Relaxed surfaces of MoN (P63mc)

Miller indices refer to the conventional cell with roughly a = 5.7 Å, c = 5.6 Å. A slab's termination, or an adsorbate's site, needn't be the most stable one. Unless it was free, the lattice is the bulk crystal's, which may come from another functional.

A (10-10) slab (16 Mo and 16 N atoms), relaxed in RPBE with the first 18 atoms held:
32
Lattice="5.6856 0 0 0 5.7756 0 0 0 23.7512" pbc="T T F"
N 4.297 0 6.242
N 4.278 2.888 6.235
Mo 2.931 1.381 7.034
Mo 5.622 1.537 7.031
Mo 5.622 4.239 7.031
Mo 2.931 4.394 7.034
N 1.401 0 7.514
N 1.48 2.888 7.545
N 4.276 1.443 8.613
N 4.276 4.332 8.613
Mo 2.858 0 9.253
Mo 2.803 2.888 9.377
Mo 5.646 2.888 9.377
Mo 0.015 0 9.501
N 1.462 1.446 10.209
N 1.462 4.33 10.209
N 4.153 0 11.044
N 4.304 2.888 11.042
Mo 5.667 1.427 11.931
Mo 2.859 1.467 11.948
Mo 2.859 4.309 11.948
Mo 5.667 4.348 11.931
N 1.442 0 12.646
N 1.386 2.888 12.653
N 4.264 1.444 13.789
N 4.264 4.332 13.789
Mo 0.077 0 14.233
Mo 2.756 0 14.242
Mo 2.768 2.888 14.223
Mo 0.09 2.888 14.262
N 1.418 1.442 15.029
N 1.418 4.333 15.029

A (10-10) slab with N added as an adsorbate (16 Mo and 17 N atoms), relaxed in RPBE with the first 19 atoms held:
33
Lattice="5.6856 0 0 0 5.7756 0 0 0 23.7512" pbc="T T F"
N 1.388 1.442 6.243
N 1.388 4.334 6.243
Mo 2.736 0 7.032
Mo 0.083 2.888 7.018
Mo 2.759 2.888 7.032
Mo 0.055 0 7.053
N 4.241 1.443 7.495
N 4.241 4.333 7.495
N 1.472 0 8.627
N 1.35 2.888 8.611
Mo 2.858 1.551 9.312
Mo 2.858 4.225 9.312
Mo 0.015 1.337 9.435
Mo 0.015 4.439 9.435
N 4.153 0 10.207
N 4.304 2.888 10.209
N 1.462 1.446 11.042
N 1.462 4.33 11.042
Mo 0.015 0 11.751
Mo 5.664 2.837 11.87
Mo 2.814 2.911 11.955
Mo 2.846 5.721 11.99
N 4.308 4.32 12.648
N 4.275 1.426 12.668
N 1.432 2.883 13.588
N 1.358 5.774 13.575
Mo 2.916 1.317 14.228
Mo 5.611 1.594 14.275
Mo 2.992 4.434 14.329
Mo 0.217 4.277 14.763
N 4.349 0.028 15.039
N 4.279 2.886 15.024
N 1.426 4.338 15.988

A (10-10) slab with N added as an adsorbate (16 Mo and 17 N atoms), relaxed in RPBE with the first 18 atoms held:
33
Lattice="5.6856 0 0 0 5.7756 0 0 0 23.7512" pbc="T T F"
N 4.297 0 6.242
N 4.278 2.888 6.235
Mo 2.931 1.381 7.034
Mo 5.622 1.537 7.031
Mo 5.622 4.239 7.031
Mo 2.931 4.394 7.034
N 1.401 0 7.514
N 1.48 2.888 7.545
N 4.276 1.443 8.613
N 4.276 4.332 8.613
Mo 2.858 0 9.253
Mo 2.803 2.888 9.377
Mo 5.646 2.888 9.377
Mo 0.015 0 9.501
N 1.462 1.446 10.209
N 1.462 4.33 10.209
N 4.153 0 11.044
N 4.304 2.888 11.042
Mo 0.011 1.371 11.864
Mo 5.68 4.41 11.855
Mo 2.868 1.518 11.983
Mo 2.854 4.246 11.979
N 1.345 2.891 12.658
N 1.458 5.771 12.68
N 4.289 1.428 13.605
N 4.321 4.32 13.607
Mo 0.082 0.067 14.254
Mo 2.708 2.932 14.32
Mo 2.761 5.671 14.255
Mo 5.496 2.834 14.795
N 1.406 1.424 15.038
N 1.354 4.343 15.048
N 4.286 2.878 16.015
